Relaxed point defects in Al2BiP (I-42d)

Each is one defect in a periodic cell, named by the atoms that it adds and removes. Nearby atoms may have rearranged, and its site needn't be the most stable one. Unless it was free, the lattice is the bulk crystal's, which may come from another functional.

Fe in place of one Al atom (Al23Bi12FeP12, charge -1, atomic moments summing to 3.5 μB), loosely relaxed in r2SCAN+rVV10:
48
Lattice="2.9507 -8.8521 -5.8252 2.9507 8.8521 -5.8252 8.8521 -2.9507 5.8252" pbc="T T T"
Bi 5.89 -2.933 -8.742
P 8.843 -0.003 -8.73
Al 4.439 -4.715 -7.286
Al 7.397 -1.189 -7.281
Al 4.44 1.205 -7.305
P 5.892 -5.906 -5.842
Bi 8.853 -2.958 -5.813
P 5.897 -0.007 -5.834
P 11.82 -0.004 -5.811
Bi 2.992 -8.79 -5.732
Fe 4.864 -7.37 -4.363
Al 7.063 -4.442 -4.389
Al 12.988 -4.408 -4.401
Al 4.696 -1.471 -4.375
Al 10.621 -1.478 -4.368
Al 7.093 1.48 -4.388
Al 4.703 4.443 -4.375
Bi 2.988 -5.954 -2.989
Bi 8.831 -5.908 -2.911
P 5.887 -2.953 -2.924
P 11.795 -2.959 -2.912
Bi 2.942 0.002 -2.902
Bi 8.844 -0.002 -2.916
P 5.908 2.961 -2.94
P 11.787 2.968 -2.901
Al 7.375 -7.709 -1.454
Al 4.392 -4.159 -1.489
Al 10.318 -4.148 -1.46
Al 7.354 -1.761 -1.456
Al 4.419 1.803 -1.469
Al 10.318 1.764 -1.456
Al 7.375 4.15 -1.466
Al 10.352 -10.056 -1.429
Al 1.437 -1.73 -1.413
Bi 5.906 -5.903 -0.026
Bi 11.791 -5.911 -0.004
P 2.945 -2.951 -0.012
P 8.843 -2.951 -0.01
Bi 5.874 0.006 -0.009
Bi 11.803 -0.002 -0.011
P 8.838 2.945 -0.007
Al 7.653 -4.426 1.45
Al 10.043 -7.382 1.501
Al 4.117 -1.473 1.48
Al 10.036 -1.475 1.455
Al 7.644 1.475 1.454
Bi 5.915 -2.941 2.916
P 8.845 0.003 2.906

Fe in place of one Al atom (Al23Bi12FeP12, charge +1, atomic moments summing to 3.5 μB), loosely relaxed in r2SCAN+rVV10:
48
Lattice="2.9507 -8.8521 -5.8252 2.9507 8.8521 -5.8252 8.8521 -2.9507 5.8252" pbc="T T T"
Bi 5.898 -2.946 -8.742
P 8.818 0.005 -8.678
Bi 5.866 2.894 -8.749
Al 4.418 -4.716 -7.308
Al 4.411 1.098 -7.284
Al 7.369 -1.22 -7.244
Bi 3.001 2.979 -5.878
P 5.83 -5.909 -5.798
Bi 8.847 -2.987 -5.808
P 5.885 -0.024 -5.8
P 11.814 -0.012 -5.818
Bi 8.86 2.946 -5.791
P 5.902 5.891 -5.827
Bi 2.996 -8.745 -5.741
Al 7.063 -4.451 -4.36
Al 12.992 -4.436 -4.399
Al 4.688 -1.49 -4.35
Al 10.604 -1.48 -4.377
Al 7.07 1.474 -4.358
Al 4.725 4.432 -4.363
Fe 4.819 -7.375 -4.313
Bi 8.838 -5.923 -2.917
P 5.897 -2.951 -2.915
P 11.788 -2.975 -2.942
Bi 2.927 0.028 -2.916
Bi 8.842 -0.005 -2.926
P 5.883 2.954 -2.909
Al 10.344 -10.012 -1.476
Al 4.468 -4.158 -1.455
Al 10.304 -4.15 -1.483
Al 7.364 -1.751 -1.46
Al 10.327 1.758 -1.495
Al 7.371 4.146 -1.472
Al 7.382 -7.67 -1.435
Al 1.494 -1.744 -1.436
Al 4.396 1.783 -1.447
Bi 11.806 -5.889 -0.032
P 8.847 -2.948 -0.031
Bi 5.892 0.025 -0.009
P 8.864 2.949 -0.036
Al 10.041 -7.352 1.423
Al 7.678 -4.403 1.446
Al 10.052 -1.475 1.405
Al 4.121 -1.431 1.447
Al 7.667 1.495 1.436
P 8.87 -5.872 2.92
Bi 5.912 -2.934 2.921
P 8.867 0.007 2.865

Fe in place of one Al atom (Al23Bi12FeP12, charge +3, atomic moments summing to 2.2 μB), relaxed in r2SCAN+rVV10:
48
Lattice="2.9507 -8.8521 -5.8252 2.9507 8.8521 -5.8252 8.8521 -2.9507 5.8252" pbc="T T T"
Bi 5.912 -2.958 -8.754
Bi 5.886 2.895 -8.766
P 8.792 -0.036 -8.696
Al 4.397 -4.715 -7.324
Al 4.401 1.1 -7.291
Al 7.34 -1.231 -7.239
Bi 3.009 2.98 -5.864
P 5.803 -5.935 -5.806
Bi 2.957 -2.964 -5.832
Bi 8.854 -3.023 -5.801
P 5.895 -0.009 -5.81
Bi 8.851 2.951 -5.776
P 5.914 5.901 -5.803
Bi 2.965 -8.747 -5.749
Al 7.015 -4.462 -4.358
Al 12.975 -4.435 -4.373
Al 4.7 -1.481 -4.362
Al 10.597 -1.471 -4.384
Al 4.742 4.413 -4.359
Fe 4.804 -7.378 -4.31
Al 7.063 1.465 -4.346
Bi 8.861 -5.903 -2.933
P 5.895 -2.954 -2.913
P 11.782 -2.977 -2.935
Bi 2.94 0.025 -2.933
Bi 8.866 0.007 -2.921
P 5.883 2.934 -2.893
Al 10.332 -9.943 -1.481
Al 7.346 -7.647 -1.476
Al 10.303 -4.138 -1.472
Al 7.375 -1.747 -1.473
Al 10.346 1.762 -1.482
Al 7.375 4.113 -1.471
Al 4.457 -4.134 -1.448
Al 1.543 -1.735 -1.43
Al 4.39 1.762 -1.448
P 8.837 -8.831 -0.004
P 8.853 -2.941 -0.032
Bi 5.903 0.014 -0.011
P 8.885 2.95 -0.033
Al 10.006 -7.335 1.428
Al 7.721 -4.408 1.446
Al 10.051 -1.48 1.403
Al 4.126 -1.417 1.441
Al 7.675 1.496 1.418
Bi 5.934 -2.95 2.934
P 8.868 0.003 2.854
P 8.892 -5.86 2.953

Fe in place of one Al atom (Al23Bi12FeP12, charge -3, atomic moments summing to 2.2 μB), loosely relaxed in r2SCAN+rVV10:
48
Lattice="2.9507 -8.8521 -5.8252 2.9507 8.8521 -5.8252 8.8521 -2.9507 5.8252" pbc="T T T"
Bi 5.916 -2.845 -8.723
Al 4.454 -4.715 -7.381
Al 4.481 1.205 -7.312
Al 7.583 -1.196 -7.229
P 5.899 -5.936 -6.057
P 5.951 -0.026 -5.858
Bi 2.966 2.968 -5.85
P 5.855 5.998 -5.767
Bi 3.081 -8.671 -5.667
Bi 8.665 -3.123 -5.582
Al 10.605 -1.556 -4.497
Al 13.035 -4.357 -4.447
Al 4.754 -1.548 -4.431
Al 7.123 1.488 -4.409
Fe 4.93 -7.159 -4.319
Al 4.688 4.484 -4.344
Al 6.333 -5.25 -3.866
Bi 8.869 -5.894 -2.973
Bi 2.983 -0.052 -2.984
Bi 8.878 -0.04 -2.968
P 5.959 2.993 -2.971
P 5.892 -8.697 -2.901
Bi 3.038 -5.903 -2.93
P 5.85 -3.038 -2.908
P 11.818 -2.932 -2.935
Al 4.454 1.782 -1.565
Al 7.461 -7.696 -1.454
Al 10.356 -4.159 -1.498
Al 7.355 -1.808 -1.504
Al 10.309 1.773 -1.487
Al 10.386 -10.046 -1.426
Al 4.323 -4.07 -1.391
Al 1.414 -1.658 -1.396
Al 7.321 4.254 -1.402
Bi 5.928 -5.879 -0.053
Bi 5.883 -0.01 -0.058
P 8.916 -8.848 0.038
Bi 11.804 -5.952 -0.038
P 8.865 -2.966 -0.043
P 8.851 2.981 -0.042
Al 10.054 -1.483 1.423
Al 7.661 1.479 1.388
Al 10.067 -7.377 1.54
Al 7.642 -4.392 1.458
Al 4.088 -1.356 1.534
P 8.836 0 2.838
P 8.844 -5.85 2.921
Bi 5.893 -2.892 2.908

Fe in place of one Al atom (Al23Bi12FeP12, charge -2, atomic moments summing to 2.7 μB), loosely relaxed in r2SCAN+rVV10:
48
Lattice="2.9507 -8.8521 -5.8252 2.9507 8.8521 -5.8252 8.8521 -2.9507 5.8252" pbc="T T T"
Bi 5.885 -2.924 -8.735
Al 4.461 -4.732 -7.277
Al 7.425 -1.176 -7.291
Al 4.463 1.23 -7.319
P 5.879 -5.951 -5.841
Bi 8.837 -2.972 -5.797
P 5.901 -0.01 -5.84
P 11.829 -0.009 -5.805
Bi 3.018 -8.783 -5.722
Fe 4.85 -7.368 -4.368
Al 7.031 -4.486 -4.392
Al 12.999 -4.398 -4.422
Al 4.695 -1.473 -4.381
Al 10.627 -1.49 -4.373
Al 7.103 1.488 -4.407
Al 4.7 4.457 -4.37
Bi 3.041 -5.94 -2.984
P 5.918 2.962 -2.956
P 5.877 -8.805 -2.911
Bi 8.828 -5.917 -2.907
P 5.886 -2.96 -2.927
P 11.806 -2.959 -2.908
Bi 2.944 -0.004 -2.897
Bi 8.846 -0.004 -2.922
P 11.778 2.96 -2.913
Al 7.379 -7.733 -1.452
Al 10.327 -4.157 -1.462
Al 4.365 -4.131 -1.475
Al 7.35 -1.764 -1.459
Al 4.424 1.817 -1.472
Al 10.315 1.766 -1.454
Al 7.372 4.157 -1.468
Al 10.359 -10.078 -1.421
Al 1.408 -1.732 -1.41
Bi 5.913 -5.893 -0.048
Bi 11.791 -5.929 -0.001
P 8.847 -2.953 -0.014
P 2.934 -2.924 0.005
Bi 5.868 0 -0.01
Bi 11.803 -0.002 -0.008
P 8.829 2.944 -0.007
Al 7.647 -4.426 1.45
Al 10.054 -7.405 1.53
Al 10.037 -1.476 1.461
Al 4.085 -1.436 1.503
Al 7.64 1.468 1.453
Bi 5.901 -2.93 2.901
P 8.842 0.002 2.909

Fe in place of one Al atom (Al23Bi12FeP12, atomic moments summing to 4.2 μB), loosely relaxed in r2SCAN+rVV10:
48
Lattice="2.9507 -8.8521 -5.8252 2.9507 8.8521 -5.8252 8.8521 -2.9507 5.8252" pbc="T T T"
Bi 5.898 -2.946 -8.74
P 8.839 -0.013 -8.719
Al 4.417 -4.711 -7.294
Al 7.378 -1.201 -7.268
Al 4.423 1.182 -7.293
Bi 2.99 -8.796 -5.753
P 5.874 -5.912 -5.842
Bi 8.845 -2.974 -5.816
P 5.896 -0.004 -5.831
P 11.806 -0.004 -5.811
Bi 2.96 2.957 -5.842
Al 7.06 -4.451 -4.372
Al 12.985 -4.424 -4.377
Al 4.699 -1.473 -4.376
Al 10.604 -1.479 -4.368
Al 7.085 1.478 -4.376
Al 4.711 4.435 -4.373
Fe 4.818 -7.366 -4.345
Bi 2.968 -5.936 -2.959
Bi 8.84 -5.91 -2.915
P 5.891 -2.95 -2.926
P 11.792 -2.959 -2.919
Bi 2.943 0.005 -2.92
Bi 8.843 0.001 -2.917
P 5.898 2.956 -2.926
Al 7.376 -7.68 -1.453
Al 4.425 -4.148 -1.47
Al 10.313 -4.142 -1.465
Al 7.363 -1.761 -1.462
Al 4.416 1.779 -1.469
Al 10.323 1.761 -1.463
Al 7.373 4.141 -1.464
Al 10.34 -10.033 -1.443
Al 1.477 -1.74 -1.429
Bi 5.906 -5.901 -0.004
Bi 11.793 -5.9 -0.014
P 2.956 -2.954 -0.003
P 8.844 -2.95 -0.013
Bi 5.892 0.011 -0.014
P 8.853 2.95 -0.012
Al 7.667 -4.422 1.45
Al 10.04 -1.474 1.442
Al 7.656 1.481 1.45
Al 10.036 -7.361 1.466
Al 4.134 -1.458 1.459
P 8.851 -5.882 2.929
Bi 5.915 -2.944 2.923
P 8.848 -0.001 2.896

Fe in place of one Al atom (Al23Bi12FeP12, charge +2, atomic moments summing to 2.8 μB), loosely relaxed in r2SCAN+rVV10:
48
Lattice="2.9507 -8.8521 -5.8252 2.9507 8.8521 -5.8252 8.8521 -2.9507 5.8252" pbc="T T T"
Bi 5.872 2.889 -8.763
Bi 5.916 -2.958 -8.736
P 8.789 -0.016 -8.713
Al 4.415 -4.719 -7.3
Al 4.398 1.101 -7.29
Al 7.344 -1.205 -7.244
Bi 3.006 2.976 -5.873
P 5.837 -5.917 -5.769
Bi 8.854 -2.995 -5.819
P 5.878 -0.007 -5.802
Bi 8.855 2.944 -5.784
P 5.914 5.882 -5.827
Bi 2.978 -8.773 -5.74
Al 7.056 -4.43 -4.359
Al 12.968 -4.446 -4.384
Al 10.595 -1.462 -4.385
Al 7.065 1.474 -4.351
Al 4.737 4.418 -4.362
Fe 4.788 -7.382 -4.33
Al 4.689 -1.48 -4.348
Bi 8.86 -5.906 -2.925
P 11.777 -2.972 -2.947
P 5.901 -2.942 -2.914
Bi 2.935 0.035 -2.908
Bi 8.844 0.006 -2.924
P 5.884 2.944 -2.893
Al 10.32 -9.981 -1.476
Al 7.351 -7.643 -1.471
Al 4.481 -4.158 -1.46
Al 10.305 -4.138 -1.475
Al 7.376 -1.751 -1.465
Al 10.336 1.755 -1.491
Al 7.379 4.134 -1.473
Al 1.519 -1.755 -1.44
Al 4.394 1.778 -1.434
P 8.849 -8.837 -0.008
Bi 11.814 -5.895 -0.024
P 8.852 -2.943 -0.028
Bi 5.904 0.008 -0.005
P 8.874 2.939 -0.028
Al 10.026 -7.335 1.419
Al 7.693 -4.409 1.438
Al 10.057 -1.48 1.408
Al 4.122 -1.436 1.434
Al 7.67 1.484 1.44
P 8.875 -5.868 2.93
Bi 5.937 -2.938 2.928
P 8.875 -0.01 2.881
